Relaxed structures from a DFT study of gaseous SiH(OMe)3; name: trimethoxysilane

They can include metastable forms and fragments. An ion may have rearranged or come apart. Learned potentials proposed many of the starting structures.

The cation of SiH(OMe)3 (3 C, 10 H, 3 O and 1 Si atoms, charge +1, doublet), relaxed in ωB97X-D3(BJ):
17
pbc="F F F"
Si 0.106 -0.153 -0.553
H 0.457 -0.609 -1.901
C 2.752 0.044 0.215
O 1.335 0.191 0.417
H 3.219 1.017 0.424
H 2.977 -0.268 -0.815
H 3.132 -0.702 0.926
C -1.757 1.762 -1.271
O -1.173 0.775 -0.4
H -1.424 2.759 -0.95
H -2.848 1.689 -1.176
H -1.464 1.583 -2.316
C -1.083 -1.571 1.541
O -0.396 -1.6 0.335
H -0.499 -2.166 2.274
H -1.995 -2.191 1.37
H -1.338 -0.559 1.88
